Relaxed surfaces of SbGa31O48 (P1)

Miller indices refer to the conventional cell with roughly a = 10.2 Å, b = 10.2 Å, c = 10.2 Å, alpha = 119.9°, beta = 88.4°, gamma = 60.1°. A slab's termination, or an adsorbate's site, needn't be the most stable one. Unless it was free, the lattice is the bulk crystal's, which may come from another functional.

A (210) slab (62 Ga, 96 O and 2 Sb atoms), relaxed in r2SCAN with the first 64 atoms held:
160
Lattice="10.3486 0 0 0.2942 14.3724 0 0 0 24.4575" pbc="T T F"
O 0.407 0.959 10.414
O 9.225 4.563 10.42
O 0.508 8.154 10.399
O 9.403 11.783 10.425
Ga 9.994 2.821 10.805
Ga 10.049 6.429 10.803
Ga 10.148 10.014 10.809
Ga 10.235 13.622 10.784
Ga 7.264 1.035 10.894
Ga 7.345 4.568 10.946
Ga 5.137 10.245 10.943
Ga 7.481 11.83 10.93
Ga 4.949 2.997 10.964
Sb 4.957 6.693 11.037
Ga 7.453 8.291 10.972
Ga 5.176 13.838 10.964
Ga 2.216 1.245 11.086
Ga 2.195 4.792 11.061
Ga 2.285 8.458 11.059
Ga 2.449 12.005 11.084
O 2.74 6.63 11.419
O 3.264 13.85 11.45
O 1.449 3.094 11.467
O 1.613 10.294 11.461
O 6.934 2.736 11.703
O 7.047 10.029 11.702
O 5.503 12.088 11.736
O 5.403 4.71 11.798
O 8.69 0.239 11.944
O 8.873 7.444 11.979
O 3.916 9.216 12.13
O 3.734 2.062 12.188
O 0.634 5.581 12.275
O 0.877 12.81 12.27
O 5.979 0.28 12.479
O 6.371 7.664 12.633
O 9.454 2.818 12.695
O 9.599 10.024 12.693
O 8.093 12.136 12.739
O 7.936 4.931 12.757
O 1.363 1.011 12.966
O 2.985 4.588 12.976
O 1.474 8.241 13.021
O 3.144 11.758 12.977
Ga 9.801 1.086 13.436
Ga 2.146 2.892 13.382
Ga 2.218 6.445 13.353
Ga 2.306 10.059 13.373
Ga 2.396 13.632 13.383
Ga 7.482 3.069 13.513
Ga 9.814 4.672 13.491
Ga 9.926 8.277 13.514
Ga 7.627 10.283 13.531
Ga 9.987 11.844 13.458
Ga 7.69 13.85 13.512
Ga 4.731 1.262 13.646
Ga 7.623 6.658 13.598
Ga 4.944 12.064 13.62
Ga 4.785 4.836 13.661
Ga 4.924 8.476 13.651
O 4.086 6.738 13.948
O 5.576 3.103 14.032
O 5.714 10.314 14.012
O 4.183 13.93 14.029
O 6.307 5.477 7.247
O 6.406 12.747 7.198
O 1.186 0.333 7.433
O 1.312 7.549 7.403
O 8.644 3.889 7.54
O 2.928 4.788 7.535
O 8.763 11.092 7.545
O 4.508 9.997 7.643
O 3.1 12.028 7.571
O 4.364 2.77 7.675
O 6.817 8.335 7.803
O 6.659 1.151 7.881
Ga 4.855 4.669 7.971
Ga 5.024 11.9 8.025
Ga 7.381 6.554 8.205
Ga 7.533 13.723 8.193
Ga 7.463 2.804 8.348
Ga 2.417 6.418 8.263
Ga 7.593 9.986 8.348
Ga 4.941 8.396 8.402
Ga 2.602 13.631 8.36
Ga 10.356 1.123 8.534
Ga 4.786 1.164 8.479
Ga 2.619 3.139 8.498
Ga 9.93 4.679 8.541
Ga 10.481 8.309 8.525
Ga 2.779 10.352 8.496
Ga 10.068 11.862 8.538
O 9.252 6.6 8.575
O 9.42 13.762 8.573
O 0.65 3.021 8.685
O 4.318 6.6 8.7
O 0.796 10.23 8.675
O 4.519 13.72 8.925
O 2.853 1.436 9.326
O 3.012 8.655 9.342
O 6.433 11.06 9.411
O 6.275 3.799 9.453
O 1.126 5.564 9.546
O 1.346 12.779 9.625
O 8.593 1.932 9.665
O 8.715 9.157 9.684
O 3.565 4.01 10.016
O 3.737 11.179 10.012
O 7.145 13.606 10.15
O 7.031 6.408 10.19
O 5.681 8.612 10.15
O 5.385 1.294 10.26
O 9.421 6.399 14.235
O 7.816 1.269 14.267
O 0.911 3.884 14.439
O 8.018 8.535 14.363
O 1.009 10.882 14.406
O 9.663 13.591 14.366
O 6.401 12.86 14.629
O 6.211 5.734 14.741
O 3.222 2.168 14.814
O 3.391 9.283 14.818
O 8.503 3.9 15.04
O 8.663 11.038 15.019
O 1.74 6.443 15.162
O 1.94 13.333 15.217
O 0.205 1.473 15.26
O 10.494 8.36 15.498
O 3.814 4.677 15.74
O 5.623 8.26 15.733
O 5.477 1.225 15.805
Ga 4.895 3.041 15.91
Ga 4.474 6.568 15.863
Ga 4.907 10.122 15.869
Ga 3.779 13.634 15.901
Ga 1.771 4.724 15.982
Ga 1.868 11.5 15.978
O 3.828 11.738 15.97
Ga 7.369 12.024 15.995
Ga 1.948 1.586 16.121
Ga 7.284 4.941 16.114
Ga 9.784 6.668 16.066
Ga 2.131 8.265 16.055
Ga 7.282 1.168 16.187
Ga 9.869 3.077 16.279
Ga 7.439 8.508 16.264
Sb 10.142 13.866 16.438
Ga 10.003 10.045 16.455
O 7.966 6.621 16.587
O 8.068 13.668 16.61
O 10.37 5.098 16.746
O 6.408 10.662 16.74
O 10.496 11.896 16.771
O 6.201 3.791 16.94
O 1.608 9.865 16.889
O 1.402 3.103 16.957
O 3.383 7.372 17.042
O 2.954 0.446 17.105
O 8.623 1.963 17.09
O 8.696 9.192 17.347
